Relaxed surfaces of SrAl2O4 (P6322)

Miller indices refer to the conventional cell with roughly a = 5.0 Å, c = 8.6 Å. A slab's termination, or an adsorbate's site, needn't be the most stable one. Unless it was free, the lattice is the bulk crystal's, which may come from another functional.

A (11-20) slab (20 Al, 40 O and 10 Sr atoms), relaxed in r2SCAN+rVV10 with the first 20 atoms held:
70
Lattice="8.6607 0 0 0 8.801 0 0 0 27.2645" pbc="T T F"
O 0 0 11.93
O 0 2.927 11.943
O 0 5.874 11.943
O 4.33 1.474 12.781
O 4.33 4.4 12.794
O 4.33 7.327 12.781
Sr 2.165 0 13.632
Sr 6.495 0 13.632
Al 4.775 2.934 13.632
O 6.495 2.934 13.632
Al 8.216 2.934 13.632
Al 0.445 5.867 13.632
O 2.165 5.867 13.632
Al 3.885 5.867 13.632
O 0 1.474 14.483
O 0 4.4 14.471
O 0 7.327 14.483
O 4.33 0 15.334
O 4.33 2.927 15.322
O 4.33 5.874 15.322
O 4.139 1.454 7.863
O 4.33 4.4 7.883
O 4.522 7.347 7.863
O 6.587 2.603 8.18
O 2.074 6.198 8.18
Sr 6.072 0.051 8.418
Al 4.834 2.895 8.434
Al 3.827 5.906 8.434
Sr 2.589 8.75 8.418
Al 8.117 2.847 8.759
Al 0.544 5.954 8.759
O 0 4.4 9.171
O 0.216 1.471 9.372
O 8.444 7.33 9.372
O 4.33 0 10.33
O 4.738 2.879 10.272
O 3.923 5.922 10.272
Al 0.548 1.467 11.107
Al 3.99 1.52 11.072
Al 4.671 7.281 11.072
Al 8.113 7.334 11.107
O 2.257 1.687 11.178
Sr 2.296 4.308 11.219
Sr 6.365 4.493 11.219
O 6.403 7.114 11.178
Sr 2.034 4.308 16.046
Sr 6.626 4.493 16.046
O 2.073 1.687 16.086
O 6.588 7.114 16.086
Al 0.34 1.52 16.192
Al 3.783 1.467 16.158
Al 4.878 7.334 16.158
Al 8.32 7.281 16.192
O 0 0 16.934
O 8.253 2.879 16.992
O 0.408 5.922 16.992
O 4.114 1.471 17.892
O 4.547 7.33 17.892
O 4.33 4.4 18.094
Al 4.874 2.847 18.506
Al 3.786 5.954 18.506
Sr 6.919 0.051 18.846
Al 8.157 2.895 18.831
Al 0.503 5.906 18.831
Sr 1.742 8.75 18.846
O 6.404 2.603 19.085
O 2.257 6.198 19.085
O 0.192 1.454 19.401
O 0 4.4 19.382
O 8.469 7.347 19.401

A (11-20) slab (28 Al, 56 O and 14 Sr atoms), relaxed in r2SCAN+rVV10 with the first 36 atoms held:
98
Lattice="8.6607 0 0 0 8.801 0 0 0 32.3458" pbc="T T F"
Sr 2.165 0 13.632
Sr 6.495 0 13.632
Al 4.775 2.934 13.632
O 6.495 2.934 13.632
Al 8.216 2.934 13.632
Al 0.445 5.867 13.632
O 2.165 5.867 13.632
Al 3.885 5.867 13.632
O 0 1.474 14.483
O 0 4.4 14.471
O 0 7.327 14.483
O 4.33 0 15.334
O 4.33 2.927 15.322
O 4.33 5.874 15.322
Al 0.445 1.467 16.173
O 2.165 1.467 16.173
Al 3.885 1.467 16.173
Sr 2.165 4.4 16.173
Sr 6.495 4.4 16.173
Al 4.775 7.334 16.173
O 6.495 7.334 16.173
Al 8.216 7.334 16.173
O 0 0 17.012
O 0 2.927 17.024
O 0 5.874 17.024
O 4.33 1.474 17.863
O 4.33 4.4 17.875
O 4.33 7.327 17.863
Sr 2.165 0 18.714
Sr 6.495 0 18.714
Al 4.775 2.934 18.714
O 6.495 2.934 18.714
Al 8.216 2.934 18.714
Al 0.445 5.867 18.714
O 2.165 5.867 18.714
Al 3.885 5.867 18.714
O 4.237 1.458 7.782
O 4.423 7.343 7.782
O 4.33 4.4 7.921
Sr 2.62 0.006 8.38
Sr 6.041 8.795 8.38
Al 4.749 2.886 8.555
Al 3.912 5.915 8.555
O 6.518 2.561 8.814
O 2.143 6.24 8.814
Al 8.153 2.812 8.978
Al 0.508 5.989 8.978
O 0 4.4 9.084
O 0.502 1.51 9.362
O 8.159 7.291 9.362
O 4.33 0 10.343
O 4.334 2.921 10.317
O 4.327 5.88 10.317
Al 0.589 1.461 11.146
Al 8.072 7.34 11.146
Al 3.935 1.473 11.193
Sr 2.38 4.385 11.168
Sr 6.281 4.416 11.168
Al 4.726 7.328 11.193
O 2.243 1.606 11.567
O 6.418 7.195 11.567
O 0 0 11.849
O 8.532 2.906 11.849
O 0.129 5.895 11.849
O 4.508 1.426 12.827
O 4.33 4.4 12.803
O 4.153 7.375 12.827
O 8.483 1.426 19.519
O 0 4.4 19.543
O 0.177 7.375 19.519
O 4.33 0 20.497
O 4.459 2.906 20.497
O 4.202 5.895 20.497
O 2.087 1.606 20.779
O 6.573 7.195 20.779
Al 0.396 1.473 21.152
Al 3.741 1.461 21.2
Sr 1.95 4.385 21.178
Sr 6.71 4.416 21.178
Al 4.919 7.34 21.2
Al 8.265 7.328 21.152
O 0 0 22.003
O 8.657 2.921 22.028
O 0.004 5.88 22.028
O 3.828 1.51 22.984
O 4.832 7.291 22.984
O 4.33 4.4 23.261
Al 4.838 2.812 23.368
Al 3.822 5.989 23.368
O 6.473 2.561 23.532
O 2.187 6.24 23.532
Al 8.242 2.886 23.791
Al 0.418 5.915 23.791
Sr 1.711 0.006 23.966
Sr 6.95 8.795 23.966
O 0 4.4 24.425
O 0.093 1.458 24.564
O 8.567 7.343 24.564
